Relaxed surfaces of Sc2PdBiB3C3 (P-6)

Miller indices refer to the conventional cell with roughly a = 4.7 Å, c = 14.8 Å. A slab's termination, or an adsorbate's site, needn't be the most stable one. Unless it was free, the lattice is the bulk crystal's, which may come from another functional.

A (0001) slab (6 B, 2 Bi, 6 C, 2 Pd and 4 Sc atoms), relaxed in r2SCAN with the first 3 atoms held:
20
Lattice="4.6792 0 0 -2.3396 4.0523 0 0 0 27.8829" pbc="T T F"
Bi 0 2.702 12.964
Pd 0 0 13.831
Sc 2.34 1.351 14.804
Sc 0 0 7.601
C 3.146 0.001 9.316
C 0.768 1.327 9.316
B -0.803 1.391 9.333
B 1.536 2.661 9.333
C 3.105 2.724 9.316
B -0.733 4.052 9.333
Sc 0 0 11.201
C 3.104 0.027 16.697
B -0.744 1.351 16.697
C 0.81 1.351 16.697
B 1.542 2.733 16.697
C 3.104 2.675 16.697
B -0.798 4.021 16.697
Sc 2.34 1.351 18.622
Pd 0 0 20.041
Bi 0 2.702 20.445

A (10-13) slab (24 B, 8 Bi, 24 C, 8 Pd and 16 Sc atoms), relaxed in r2SCAN with the first 29 atoms held:
80
Lattice="4.6792 0 0 2.3396 19.1099 0 0 0 27.0675" pbc="T T F"
B 1.601 11.376 11.261
C 3.147 11.378 11.259
Pd 2.34 5.323 11.522
Bi 4.679 15.901 11.49
C 0.81 1.391 11.782
B 3.936 1.392 11.781
B 3.879 10.494 12.33
C 5.443 10.531 12.286
Sc 4.679 12.824 12.454
B 1.542 0.512 12.849
C 3.105 0.549 12.804
Sc 2.34 2.853 12.987
Bi 4.679 5.132 13.115
Sc 2.34 7.351 13.194
B 1.539 9.68 13.318
C 3.108 9.642 13.364
Sc 2.34 16.462 13.703
B 6.22 18.803 13.842
C 3.104 18.767 13.886
Pd 4.679 14.852 14.126
B 3.94 8.798 14.387
C 5.486 8.8 14.385
Pd 4.679 2.745 14.648
Bi 2.34 13.324 14.617
B 3.936 17.924 14.908
C 5.489 17.923 14.909
C 3.103 7.953 15.412
B 1.539 7.917 15.457
Sc 2.34 10.246 15.581
C 0.711 4.561 7.549
Sc 4.74 2.251 7.69
B 4.014 4.553 7.682
Pd 2.37 0.513 7.874
Bi 2.377 18.308 8.111
C 5.52 14.303 8.375
Pd 4.724 7.642 8.499
B 4.28 13.653 8.502
B 1.594 3.908 8.62
C 3.107 3.902 8.641
Sc 2.546 15.369 9.014
C 3.1 13.086 9.135
B 6.224 13.105 9.186
C 0.757 3.131 9.706
B 3.879 3.103 9.775
Sc 4.701 5.451 9.828
Bi 2.377 7.716 9.936
Sc 4.709 9.833 10.172
C 5.458 12.15 10.178
B 3.889 12.203 10.17
Sc 4.678 19.038 10.514
B 1.539 2.281 10.74
C 3.096 2.265 10.794
Pd 2.33 17.315 10.775
C 3.103 17.073 15.928
B 6.221 17.047 15.976
Sc 0.037 0.287 16.097
Bi 2.348 2.598 16.192
Sc 4.669 4.777 16.357
B 3.866 7.085 16.416
C 5.433 7.055 16.471
Sc 4.705 13.804 16.909
B 3.891 16.229 16.959
C 5.439 16.19 17.019
Pd 2.353 12.317 17.2
B 1.591 6.305 17.547
C 3.141 6.294 17.585
Pd 2.444 0.187 17.695
Bi 4.692 10.74 17.832
C 3.108 15.41 18.084
B 6.274 15.396 18.086
Sc 4.63 7.868 18.453
B 3.864 5.38 18.685
C 0.738 5.538 18.66
B 4.015 14.742 19.029
Sc 2.736 2.291 19.207
C 5.391 14.753 19.174
Sc 4.754 16.963 19.159
B 1.832 4.851 19.345
Bi 0.146 0.087 19.396
C 3.119 4.327 19.598
